Relaxed point defects in Cu3Al (Pmmn)

Each is one defect in a periodic cell, named by the atoms that it adds and removes. Nearby atoms may have rearranged, and its site needn't be the most stable one. Unless it was free, the lattice is the bulk crystal's, which may come from another functional.

Na in place of one Cu atom (Al16Cu47Na), relaxed in r2SCAN:
64
Lattice="8.3787 -5.1192 0 8.3787 5.1192 0 0 5.1192 8.9848" pbc="T T T"
Al 9.426 3.772 0.607
Cu 9.426 -3.838 0.667
Al 5.274 -1.288 0.727
Al 9.426 -1.297 0.743
Al 13.578 -1.288 0.727
Cu 5.273 1.294 0.741
Cu 9.426 1.254 0.748
Cu 13.579 1.294 0.741
Cu 7.352 -2.585 1.537
Cu 3.215 -0.007 1.469
Cu 7.343 -0.007 1.515
Cu 11.509 -0.007 1.515
Cu 3.122 2.535 1.537
Cu 7.356 2.595 1.529
Cu 11.496 2.595 1.529
Cu 7.258 5.113 1.469
Na 9.426 5.112 2.928
Cu 9.426 -2.516 2.996
Cu 5.246 0.013 2.972
Cu 9.426 -0.002 2.977
Cu 13.606 0.013 2.972
Cu 9.426 2.492 2.984
Cu 5.257 2.574 2.963
Cu 13.595 2.574 2.963
Cu 7.329 -1.258 3.75
Cu 3.144 3.862 3.75
Al 3.247 1.342 3.8
Al 7.332 1.287 3.754
Al 11.52 1.287 3.754
Cu 7.286 3.827 3.788
Cu 11.567 3.827 3.788
Al 7.226 6.461 3.8
Al 9.426 -1.285 5.227
Cu 9.426 1.258 5.235
Al 5.217 3.842 5.238
Al 13.635 3.842 5.238
Cu 5.273 1.288 5.251
Cu 13.579 1.288 5.251
Al 9.426 3.777 5.32
Cu 9.426 6.408 5.266
Cu 7.334 -0.004 6.009
Cu 3.146 2.573 6.021
Cu 7.324 2.557 6.024
Cu 11.528 2.557 6.024
Cu 3.14 5.115 6.009
Cu 7.347 5.122 5.987
Cu 11.505 5.122 5.987
Cu 7.328 7.692 6.021
Cu 9.426 -0.005 7.444
Cu 9.426 7.655 7.449
Cu 9.426 2.536 7.47
Cu 5.238 2.557 7.475
Cu 13.614 2.557 7.475
Cu 5.251 5.127 7.47
Cu 9.426 5.117 7.486
Cu 13.601 5.127 7.47
Al 7.316 1.281 8.249
Cu 3.167 3.839 8.224
Cu 7.349 3.839 8.238
Cu 11.503 3.839 8.238
Al 3.157 6.4 8.249
Cu 7.306 8.959 8.224
Al 7.344 6.4 8.253
Al 11.508 6.4 8.253

Na in place of one Al atom (Al15Cu48Na), relaxed in r2SCAN:
64
Lattice="8.3787 -5.1192 0 8.3787 5.1192 0 0 5.1192 8.9848" pbc="T T T"
Al 5.221 -1.28 0.733
Na 9.426 -1.28 0.726
Al 13.631 -1.28 0.733
Cu 5.237 1.28 0.729
Cu 13.615 1.28 0.729
Al 9.426 3.839 0.742
Cu 9.426 -3.896 0.761
Cu 9.426 1.336 0.761
Cu 7.273 -2.59 1.538
Cu 3.143 -0.009 1.518
Cu 7.273 0.031 1.538
Cu 11.579 0.031 1.538
Cu 3.2 2.529 1.538
Cu 7.33 2.568 1.518
Cu 11.522 2.568 1.518
Cu 7.33 5.11 1.518
Cu 9.426 -2.597 3.027
Cu 5.216 0.007 2.987
Cu 9.426 0.037 3.027
Cu 13.636 0.007 2.987
Cu 5.257 2.552 2.987
Cu 9.426 2.563 2.987
Cu 13.595 2.552 2.987
Cu 9.426 5.116 2.987
Cu 7.345 -1.28 3.716
Cu 3.128 3.839 3.716
Cu 7.33 3.839 3.75
Cu 11.522 3.839 3.75
Al 3.143 1.28 3.764
Al 7.331 1.28 3.764
Al 11.521 1.28 3.764
Al 7.331 6.399 3.764
Al 9.426 -1.28 5.233
Cu 5.237 1.28 5.241
Cu 9.426 1.281 5.247
Cu 13.615 1.28 5.241
Al 5.221 3.839 5.229
Al 9.426 3.839 5.222
Al 13.632 3.839 5.229
Cu 9.426 6.397 5.247
Cu 7.346 -0.003 6.004
Cu 3.128 2.563 6.004
Cu 7.319 2.561 6
Cu 11.533 2.561 6
Cu 3.128 5.116 6.004
Cu 7.319 5.117 6
Cu 11.533 5.117 6
Cu 7.346 7.682 6.004
Cu 9.426 2.533 7.419
Cu 9.426 5.146 7.419
Cu 9.426 -0.002 7.47
Cu 5.203 2.544 7.461
Cu 13.649 2.544 7.461
Cu 5.203 5.134 7.461
Cu 13.649 5.134 7.461
Cu 9.426 7.681 7.47
Cu 3.13 3.839 8.24
Cu 7.255 3.839 8.186
Cu 11.597 3.839 8.186
Cu 7.343 8.959 8.24
Al 7.351 1.3 8.259
Al 3.123 6.419 8.259
Al 7.351 6.379 8.259
Al 11.501 6.379 8.259
